Relaxed structures from a DFT study of the ligand transfer F* + SiCl2(CH3)2 → Cl* + SiFCl(CH3)2, which hands Cl to a top Hf atom (originally bonded to 6 F) on HfF4(100)

They can include metastable forms and reference structures, such as a clean host or a free molecule. Learned potentials proposed many of the starting structures, and made any amorphous part.

A slab (C2Cl2F128H6Hf32Si), relaxed in r2SCAN+rVV10 with the first 54 atoms held:
171
Lattice="12.5099 0 0 -3.1301 12.1119 0 0 0 30" pbc="T T F"
F 6.862 3.337 6
F -0.847 4.198 6.009
F -0.958 9.393 6
F 3.844 10.254 6.009
F 12.185 1.041 6.611
F 3.534 3.062 6.595
F 4.365 7.097 6.611
F 8.224 9.118 6.595
F 9.27 5.714 6.898
F 1.45 11.769 6.898
F 7.005 0.626 7.086
F -0.815 6.682 7.086
F 9.272 3.13 7.294
F 1.452 9.186 7.294
Hf 7.364 2.529 7.61
Hf 10.753 4.718 7.566
Hf -0.456 8.585 7.61
Hf 2.933 10.774 7.566
F 1.586 2.205 8.095
F 6.276 8.261 8.095
F 4.196 5.037 8.199
F 8.885 11.093 8.199
F 5.468 2.561 8.308
F 10.158 8.617 8.308
F 11.482 2.902 8.389
F 3.661 8.958 8.389
Hf -0.117 1.059 8.47
Hf 3.429 3.119 8.461
Hf 4.573 7.115 8.47
Hf 8.118 9.175 8.461
F 7.421 4.031 8.985
F -0.319 5.206 9.028
F -0.399 10.087 8.985
F 4.371 11.262 9.028
F 1.973 4.347 9.243
F 6.662 10.404 9.243
F 10.512 0.708 9.254
F 3.602 1.217 9.28
F 8.157 1.512 9.276
F 6.129 6.044 9.302
F 2.691 6.764 9.254
F 8.292 7.274 9.28
F 0.337 7.568 9.277
F -1.691 12.1 9.302
F 9.638 5.04 9.384
F 1.818 11.096 9.384
F 0.243 1.979 10.409
F 4.248 3.604 10.396
Hf 7.881 5.522 10.368
Hf 1.084 5.927 10.354
F 4.932 8.034 10.409
F 8.938 9.661 10.396
Hf 0.06 11.578 10.368
Hf 5.774 11.983 10.354
F 7.164 0.309 11.43
F 6.288 4.599 11.41
F 2.779 5.4 11.415
F -0.669 6.361 11.401
F -1.536 10.659 11.412
F 7.468 11.457 11.412
F 4.667 0.399 11.499
F 2.29 0.927 11.515
F 9.436 1.511 11.522
F 8.67 3.91 11.46
F 0.608 4.204 11.451
F 9.352 6.439 11.508
F 6.979 6.98 11.521
F 1.619 7.563 11.523
F 0.836 9.97 11.463
F 5.301 10.258 11.451
F 0.004 0.39 12.342
Hf 0.917 2.275 12.333
Hf 4.387 4.431 12.312
F 4.691 6.451 12.344
Hf 5.603 8.327 12.333
Hf 9.072 10.484 12.31
F 2.787 3.087 12.366
F 7.47 9.141 12.371
F 5.169 2.576 12.74
F 11.425 2.565 12.725
F 3.602 8.632 12.705
F 9.858 8.626 12.727
Hf 5.95 0.714 13.12
F 7.553 2.061 13.128
Hf 9.431 2.867 13.129
F 10.351 4.751 13.088
Hf 10.661 6.767 13.105
F -0.266 8.126 13.074
Hf 1.611 8.926 13.128
F 2.502 10.811 13.058
F 0.903 3.621 13.93
F 5.703 4.779 13.916
F -0.191 5.794 13.923
F 5.569 9.674 13.932
F -2.126 10.814 13.918
F 4.01 0.509 13.982
F 9.715 0.966 14.024
F 1.615 1.222 14.022
F 8.096 4.215 13.974
F 3.18 4.917 13.975
F 8.724 6.602 13.996
F 1.924 7.057 14.045
F 6.297 7.281 14.041
F 0.259 10.222 14.035
F 7.856 10.977 13.968
F 4.433 11.82 13.978
F -1.711 7.5 15.03
F 2.379 9.281 15.045
F 6.046 1.446 15.052
F 10.159 3.176 15.058
Hf 1.439 5.272 15.085
Hf 7.178 5.694 15.081
Hf 6.1 11.318 15.077
Hf -0.677 11.74 15.085
F 2.303 3.663 16.049
F 7.037 9.71 15.994
F 0.675 0.007 16.116
F 6.772 3.884 16.119
F -0.186 4.423 16.132
F 8.299 0.77 16.156
F 8.925 5.204 16.178
F 5.402 5.964 16.179
F 0.508 6.821 16.179
F -1.12 9.985 16.195
F 4.545 10.429 16.22
F 1.061 11.264 16.201
F 2.837 1.175 16.4
F 7.516 7.199 16.429
F 2.803 6.059 16.451
F 7.444 12.101 16.463
Hf 6.868 2.01 16.985
Hf 10.461 4.106 16.988
Hf -0.946 8.063 16.969
F 9.546 8.436 17.038
Hf 2.62 10.167 16.988
F 4.872 2.483 17.142
F 11.505 2.272 17.152
F 3.484 8.274 17.216
F 6.173 0.069 17.301
F 8.778 2.904 17.281
F 10.891 6.12 17.346
F 0.924 8.982 17.257
Hf 12.02 0.432 17.832
Hf 4.28 6.497 17.835
Hf 7.641 8.838 17.824
Hf 2.85 2.665 17.869
F 5.781 7.879 18.066
F 9.004 10.556 18.096
F 3.803 4.519 18.156
F 1.295 1.15 18.365
F 1.37 3.701 18.497
F 6.569 10.269 18.525
F -1.014 8.253 18.835
F 6.882 2.07 18.865
F 10.54 4.038 18.859
Cl 6.499 5.252 18.925
F 2.672 10.145 18.863
F 8.213 7.987 19.414
F 11.166 0.699 19.476
F 3.588 1.982 19.468
F 3.648 6.764 19.593
H 5.286 2.962 20.958
Si 6.453 5.11 21.088
H 4.15 4.307 21.171
H 5.307 7.247 21.397
H 7.075 7.457 21.402
C 5.123 3.91 21.47
Cl 8.297 4.361 21.492
C 6.255 6.819 21.728
H 5.102 3.726 22.547
H 6.253 6.782 22.821

A slab (C2Cl2F128H6Hf32Si), relaxed in r2SCAN+rVV10 with the first 54 atoms held:
171
Lattice="12.5099 0 0 -3.1301 12.1119 0 0 0 30" pbc="T T F"
F 6.862 3.337 6
F -0.847 4.198 6.009
F -0.958 9.393 6
F 3.844 10.254 6.009
F 12.185 1.041 6.611
F 3.534 3.062 6.595
F 4.365 7.097 6.611
F 8.224 9.118 6.595
F 9.27 5.714 6.898
F 1.45 11.769 6.898
F 7.005 0.626 7.086
F -0.815 6.682 7.086
F 9.272 3.13 7.294
F 1.452 9.186 7.294
Hf 7.364 2.529 7.61
Hf 10.753 4.718 7.566
Hf -0.456 8.585 7.61
Hf 2.933 10.774 7.566
F 1.586 2.205 8.095
F 6.276 8.261 8.095
F 4.196 5.037 8.199
F 8.885 11.093 8.199
F 5.468 2.561 8.308
F 10.158 8.617 8.308
F 11.482 2.902 8.389
F 3.661 8.958 8.389
Hf -0.117 1.059 8.47
Hf 3.429 3.119 8.461
Hf 4.573 7.115 8.47
Hf 8.118 9.175 8.461
F 7.421 4.031 8.985
F -0.319 5.206 9.028
F -0.399 10.087 8.985
F 4.371 11.262 9.028
F 1.973 4.347 9.243
F 6.662 10.404 9.243
F 10.512 0.708 9.254
F 3.602 1.217 9.28
F 8.157 1.512 9.276
F 6.129 6.044 9.302
F 2.691 6.764 9.254
F 8.292 7.274 9.28
F 0.337 7.568 9.277
F -1.691 12.1 9.302
F 9.638 5.04 9.384
F 1.818 11.096 9.384
F 0.243 1.979 10.409
F 4.248 3.604 10.396
Hf 7.881 5.522 10.368
Hf 1.084 5.927 10.354
F 4.932 8.034 10.409
F 8.938 9.661 10.396
Hf 0.06 11.578 10.368
Hf 5.774 11.983 10.354
F 7.163 0.31 11.429
F 6.288 4.599 11.409
F 2.779 5.4 11.415
F -0.669 6.361 11.403
F -1.536 10.659 11.412
F 7.468 11.457 11.413
F 4.667 0.399 11.499
F 2.29 0.926 11.516
F 9.435 1.511 11.522
F 8.668 3.909 11.459
F 0.608 4.203 11.451
F 9.352 6.439 11.509
F 6.979 6.98 11.521
F 1.619 7.563 11.522
F 0.835 9.97 11.464
F 5.301 10.259 11.452
F 0.004 0.39 12.344
Hf 0.917 2.274 12.333
Hf 4.387 4.431 12.311
F 4.691 6.451 12.344
Hf 5.603 8.327 12.333
Hf 9.073 10.484 12.311
F 2.787 3.086 12.365
F 7.47 9.141 12.371
F 5.169 2.576 12.74
F 11.425 2.565 12.722
F 3.603 8.633 12.705
F 9.858 8.627 12.729
Hf 5.95 0.714 13.12
F 7.553 2.061 13.131
Hf 9.431 2.867 13.128
F 10.351 4.751 13.084
Hf 10.661 6.767 13.106
F -0.267 8.126 13.075
Hf 1.611 8.926 13.129
F 2.501 10.812 13.059
F 0.902 3.621 13.928
F 5.704 4.778 13.914
F -0.195 5.793 13.928
F 5.572 9.672 13.935
F -2.126 10.815 13.92
F 4.007 0.509 13.981
F 9.718 0.968 14.025
F 1.615 1.224 14.024
F 8.099 4.215 13.975
F 3.181 4.916 13.974
F 8.725 6.602 13.997
F 1.922 7.055 14.043
F 6.297 7.28 14.04
F 0.257 10.221 14.038
F 7.857 10.974 13.97
F 4.438 11.819 13.97
F -1.712 7.504 15.032
F 2.377 9.28 15.042
F 6.042 1.438 15.053
F 10.167 3.18 15.056
Hf 1.441 5.268 15.085
Hf 7.176 5.693 15.081
Hf 6.102 11.32 15.075
Hf -0.676 11.743 15.089
F 2.306 3.662 16.048
F 7.036 9.714 16.005
F 0.672 0.011 16.117
F 6.772 3.88 16.115
F -0.185 4.42 16.133
F 8.296 0.77 16.15
F 8.927 5.206 16.177
F 5.402 5.965 16.178
F 0.508 6.82 16.178
F -1.12 9.989 16.203
F 4.546 10.435 16.217
F 1.064 11.264 16.2
F 2.839 1.176 16.407
F 2.802 6.061 16.447
F 7.518 7.201 16.427
F 7.443 12.105 16.463
Hf 6.868 2.007 16.987
Hf 10.461 4.108 16.983
Hf -0.94 8.063 16.968
Hf 2.624 10.166 16.985
F 9.551 8.434 17.05
F 11.5 2.277 17.17
F 4.879 2.484 17.159
F 3.499 8.276 17.188
F 6.174 0.068 17.307
F 8.783 2.902 17.265
F 10.895 6.118 17.344
F 0.928 8.981 17.257
Hf 12.018 0.43 17.835
Hf 4.272 6.498 17.837
Hf 7.642 8.831 17.828
Hf 2.85 2.666 17.882
F 5.784 7.869 18.077
F 9.001 10.554 18.1
F 3.791 4.523 18.159
F 1.289 1.141 18.372
F 1.351 3.69 18.486
F 6.573 10.256 18.544
F -0.997 8.234 18.837
F 6.931 2.061 18.866
F 10.492 4.058 18.862
Cl 6.49 5.232 18.909
F 2.688 10.129 18.859
F 8.219 7.958 19.41
F 11.146 0.698 19.471
F 3.576 1.963 19.47
F 3.6 6.803 19.568
H 8.412 3.505 20.828
H 9.029 5.161 20.959
Si 6.592 5.12 21.069
C 8.283 4.461 21.338
H 5.204 7.113 21.403
H 6.938 7.518 21.364
Cl 5.152 3.784 21.585
C 6.2 6.794 21.711
H 8.453 4.311 22.406
H 6.223 6.762 22.803

A slab (C2Cl2F128H6Hf32Si), relaxed in r2SCAN+rVV10 with the first 54 atoms held:
171
Lattice="12.5099 0 0 -3.1301 12.1119 0 0 0 30" pbc="T T F"
F 6.862 3.337 6
F -0.847 4.198 6.009
F -0.958 9.393 6
F 3.844 10.254 6.009
F 12.185 1.041 6.611
F 3.534 3.062 6.595
F 4.365 7.097 6.611
F 8.224 9.118 6.595
F 9.27 5.714 6.898
F 1.45 11.769 6.898
F 7.005 0.626 7.086
F -0.815 6.682 7.086
F 9.272 3.13 7.294
F 1.452 9.186 7.294
Hf 7.364 2.529 7.61
Hf 10.753 4.718 7.566
Hf -0.456 8.585 7.61
Hf 2.933 10.774 7.566
F 1.586 2.205 8.095
F 6.276 8.261 8.095
F 4.196 5.037 8.199
F 8.885 11.093 8.199
F 5.468 2.561 8.308
F 10.158 8.617 8.308
F 11.482 2.902 8.389
F 3.661 8.958 8.389
Hf -0.117 1.059 8.47
Hf 3.429 3.119 8.461
Hf 4.573 7.115 8.47
Hf 8.118 9.175 8.461
F 7.421 4.031 8.985
F -0.319 5.206 9.028
F -0.399 10.087 8.985
F 4.371 11.262 9.028
F 1.973 4.347 9.243
F 6.662 10.404 9.243
F 10.512 0.708 9.254
F 3.602 1.217 9.28
F 8.157 1.512 9.276
F 6.129 6.044 9.302
F 2.691 6.764 9.254
F 8.292 7.274 9.28
F 0.337 7.568 9.277
F -1.691 12.1 9.302
F 9.638 5.04 9.384
F 1.818 11.096 9.384
F 0.243 1.979 10.409
F 4.248 3.604 10.396
Hf 7.881 5.522 10.368
Hf 1.084 5.927 10.354
F 4.932 8.034 10.409
F 8.938 9.661 10.396
Hf 0.06 11.578 10.368
Hf 5.774 11.983 10.354
F 7.155 0.317 11.411
F 6.288 4.601 11.417
F 2.782 5.401 11.411
F -0.668 6.359 11.41
F -1.535 10.653 11.411
F 7.469 11.457 11.414
F 4.665 0.399 11.499
F 2.287 0.918 11.52
F 9.43 1.509 11.526
F 8.663 3.913 11.464
F 0.611 4.204 11.451
F 9.349 6.445 11.511
F 6.978 6.979 11.522
F 1.621 7.568 11.511
F 0.841 9.972 11.459
F 5.3 10.26 11.453
F 0.003 0.39 12.347
Hf 0.915 2.272 12.334
Hf 4.386 4.428 12.312
F 4.692 6.447 12.348
Hf 5.605 8.325 12.336
Hf 9.076 10.483 12.308
F 2.785 3.079 12.355
F 7.471 9.141 12.368
F 5.169 2.576 12.747
F 11.421 2.573 12.709
F 3.604 8.632 12.704
F 9.851 8.627 12.738
Hf 5.959 0.712 13.111
F 7.552 2.069 13.122
Hf 9.429 2.874 13.132
F 10.339 4.755 13.079
Hf 10.653 6.769 13.115
F -0.27 8.127 13.073
Hf 1.61 8.923 13.118
F 2.51 10.813 13.063
F 0.894 3.615 13.927
F 5.689 4.775 13.94
F -0.211 5.789 13.937
F 5.586 9.667 13.934
F -2.119 10.815 13.921
F 4.48 11.829 13.918
F 4.01 0.517 13.978
F 9.745 0.986 14.028
F 1.61 1.22 14.032
F 8.088 4.204 14.011
F 3.17 4.903 13.955
F 8.721 6.587 14.016
F 1.91 7.047 14.017
F 0.263 10.229 14.02
F 7.871 10.972 13.97
F 6.289 7.27 14.05
F -1.709 7.512 15.04
F 2.366 9.275 15.027
F 6.063 1.405 15.052
F 10.178 3.201 15.053
Hf 1.437 5.268 15.074
Hf 7.154 5.69 15.108
Hf 6.119 11.327 15.062
Hf -0.662 11.738 15.082
F 2.309 3.655 16.039
F 7.028 9.728 16.024
F 8.31 0.778 16.134
F -0.175 4.425 16.144
F -2.442 12.085 16.14
F 6.758 3.879 16.166
F 8.901 5.204 16.218
F 0.524 6.821 16.179
F -1.077 9.982 16.202
F 4.541 10.49 16.16
F 1.101 11.273 16.187
F 5.417 5.959 16.263
F 2.829 1.159 16.413
F 2.847 6.06 16.354
F 7.529 7.225 16.419
F 10.578 0.004 16.467
Hf 6.88 1.995 16.986
Hf 10.465 4.112 16.986
Hf -0.921 8.062 16.979
F 3.664 8.322 17.018
Hf 2.655 10.154 16.963
F 11.519 2.278 17.142
F 4.869 2.412 17.112
F 9.573 8.46 17.078
F 8.803 2.886 17.272
F 10.895 6.126 17.342
F 0.972 8.974 17.256
F 6.206 0.053 17.369
Hf 12.029 0.444 17.827
Hf 7.632 8.804 17.846
Hf 2.885 2.679 17.856
Hf 4.172 6.532 17.866
F 3.944 4.511 18.075
F 8.926 10.566 18.127
F 5.826 7.695 18.162
F 1.289 1.216 18.366
F 1.464 3.795 18.491
F 6.472 10.157 18.553
F -0.956 8.248 18.847
F 2.803 10.021 18.834
F 6.864 2.193 18.851
F 10.567 4.037 18.856
F 2.689 6.873 18.997
F 8.229 7.936 19.41
F 11.164 0.716 19.466
F 3.594 2.068 19.496
Cl 5.285 5.898 20.274
H 1.94 5.062 20.543
H 2.829 8.189 21.013
H 2.898 3.83 21.393
C 2.472 4.832 21.466
Si 3.778 6.07 21.818
C 3.328 7.849 21.92
H 4.215 8.461 22.091
H 1.753 4.839 22.289
H 2.65 7.991 22.765
Cl 4.841 5.524 23.476

A slab (ClF127Hf32), relaxed in r2SCAN+rVV10 with the first 54 atoms held:
160
Lattice="12.5099 0 0 -3.1301 12.1119 0 0 0 30" pbc="T T F"
F 6.862 3.337 6
F -0.847 4.198 6.009
F -0.958 9.393 6
F 3.844 10.254 6.009
F 12.185 1.041 6.611
F 3.534 3.062 6.595
F 4.365 7.097 6.611
F 8.224 9.118 6.595
F 9.27 5.714 6.898
F 1.45 11.769 6.898
F 7.005 0.626 7.086
F -0.815 6.682 7.086
F 9.272 3.13 7.294
F 1.452 9.186 7.294
Hf 7.364 2.529 7.61
Hf 10.753 4.718 7.566
Hf -0.456 8.585 7.61
Hf 2.933 10.774 7.566
F 1.586 2.205 8.095
F 6.276 8.261 8.095
F 4.196 5.037 8.199
F 8.885 11.093 8.199
F 5.468 2.561 8.308
F 10.158 8.617 8.308
F 11.482 2.902 8.389
F 3.661 8.958 8.389
Hf -0.117 1.059 8.47
Hf 3.429 3.119 8.461
Hf 4.573 7.115 8.47
Hf 8.118 9.175 8.461
F 7.421 4.031 8.985
F -0.319 5.206 9.028
F -0.399 10.087 8.985
F 4.371 11.262 9.028
F 1.973 4.347 9.243
F 6.662 10.404 9.243
F 10.512 0.708 9.254
F 3.602 1.217 9.28
F 8.157 1.512 9.276
F 6.129 6.044 9.302
F 2.691 6.764 9.254
F 8.292 7.274 9.28
F 0.337 7.568 9.277
F -1.691 12.1 9.302
F 9.638 5.04 9.384
F 1.818 11.096 9.384
F 0.243 1.979 10.409
F 4.248 3.604 10.396
Hf 7.881 5.522 10.368
Hf 1.084 5.927 10.354
F 4.932 8.034 10.409
F 8.938 9.661 10.396
Hf 0.06 11.578 10.368
Hf 5.774 11.983 10.354
F 7.153 0.309 11.405
F 6.285 4.601 11.412
F 2.779 5.4 11.415
F -0.666 6.366 11.409
F -1.535 10.657 11.412
F 7.469 11.456 11.415
F 4.662 0.394 11.501
F 2.288 0.923 11.52
F 9.437 1.51 11.521
F 8.661 3.917 11.469
F 0.611 4.204 11.455
F 9.354 6.449 11.502
F 6.979 6.98 11.52
F 1.617 7.566 11.521
F 0.839 9.97 11.465
F 5.301 10.26 11.455
F 0.001 0.392 12.347
Hf 0.915 2.272 12.334
Hf 4.385 4.428 12.311
F 4.692 6.447 12.345
Hf 5.605 8.327 12.334
Hf 9.075 10.484 12.311
F 2.783 3.084 12.367
F 7.474 9.14 12.367
F 5.167 2.573 12.734
F 11.424 2.577 12.708
F 3.606 8.63 12.709
F 9.857 8.628 12.735
Hf 5.963 0.712 13.107
F 7.554 2.067 13.092
Hf 9.431 2.869 13.131
F 10.331 4.756 13.078
Hf 10.651 6.768 13.11
F -0.266 8.123 13.099
Hf 1.613 8.924 13.129
F 2.514 10.811 13.069
F 0.898 3.608 13.94
F 5.7 4.765 13.924
F -0.208 5.775 13.921
F 5.59 9.666 13.939
F -2.117 10.819 13.92
F 4.481 11.832 13.921
F 4.019 0.523 13.989
F 9.741 0.985 14.027
F 1.605 1.217 14.035
F 8.087 4.177 14.032
F 3.178 4.914 13.973
F 8.701 6.577 13.987
F 1.921 7.043 14.03
F 6.29 7.275 14.036
F 0.271 10.238 14.023
F 7.87 10.97 13.973
F 6.084 1.437 15.031
F 10.195 3.205 15.047
F -1.745 7.487 15.036
F 2.376 9.267 15.042
Hf 1.429 5.267 15.073
Hf 7.153 5.691 15.091
Hf 6.12 11.323 15.072
Hf -0.663 11.744 15.087
F 8.309 0.778 16.138
F 2.332 3.683 16.056
F 0.486 6.831 16.139
F 7.028 9.742 16.056
F 6.743 3.929 16.195
F -0.165 4.431 16.16
F 8.907 5.225 16.2
F 5.372 6.013 16.173
F -1.071 9.974 16.184
F 4.529 10.488 16.158
F 1.087 11.278 16.2
F -2.438 12.052 16.168
F 2.81 1.171 16.414
F 7.505 7.23 16.413
F 10.581 0.03 16.452
F 2.759 6.085 16.455
Hf 6.88 2.014 16.969
F 4.868 2.424 17.047
Hf 10.461 4.122 16.98
Hf -0.938 8.068 16.975
Hf 2.645 10.176 16.976
F 11.515 2.287 17.131
F 3.703 8.341 17.114
F 9.56 8.488 17.069
F 8.796 2.901 17.243
F 0.981 8.954 17.242
F 6.199 0.077 17.341
F 10.887 6.133 17.35
Hf 12.017 0.459 17.831
Hf 4.19 6.518 17.838
Hf 2.929 2.686 17.871
Hf 7.61 8.744 17.876
F 4.106 4.514 18.115
F 8.777 10.574 18.151
F 5.946 7.336 18.346
F 1.26 1.282 18.358
F 1.597 3.872 18.545
F 6.272 9.93 18.538
F 6.844 2.215 18.829
F 10.546 4.031 18.846
F -0.962 8.27 18.836
F 2.729 10.094 18.842
F 11.097 0.744 19.434
F 3.665 1.945 19.431
F 8.322 7.996 19.444
Cl 3.066 6.871 19.817
